Relaxed surfaces of KGaP2 (P212121)

Miller indices refer to the conventional cell with roughly a = 5.2 Å, b = 5.2 Å, c = 14.6 Å. A slab's termination, or an adsorbate's site, needn't be the most stable one. Unless it was free, the lattice is the bulk crystal's, which may come from another functional.

A (001) slab (4 Ga, 4 K and 8 P atoms), relaxed in r2SCAN:
16
Lattice="5.2415 0 0 0 5.2473 0 0 0 28.7885" pbc="T T F"
K 3.338 1.345 8.006
P 0.776 2.477 9.424
P 4.461 4.035 9.447
Ga 0.022 0.64 10.758
Ga 2.605 3.266 10.757
P 3.404 1.415 12.058
P 1.845 5.098 12.073
K 4.514 3.984 13.728
K 1.893 1.263 15.061
P 4.465 0.15 16.715
P 0.783 3.832 16.73
Ga 5.226 1.981 18.032
Ga 2.643 4.607 18.031
P 1.84 1.212 19.342
P 3.397 2.77 19.364
K 0.717 3.902 20.783
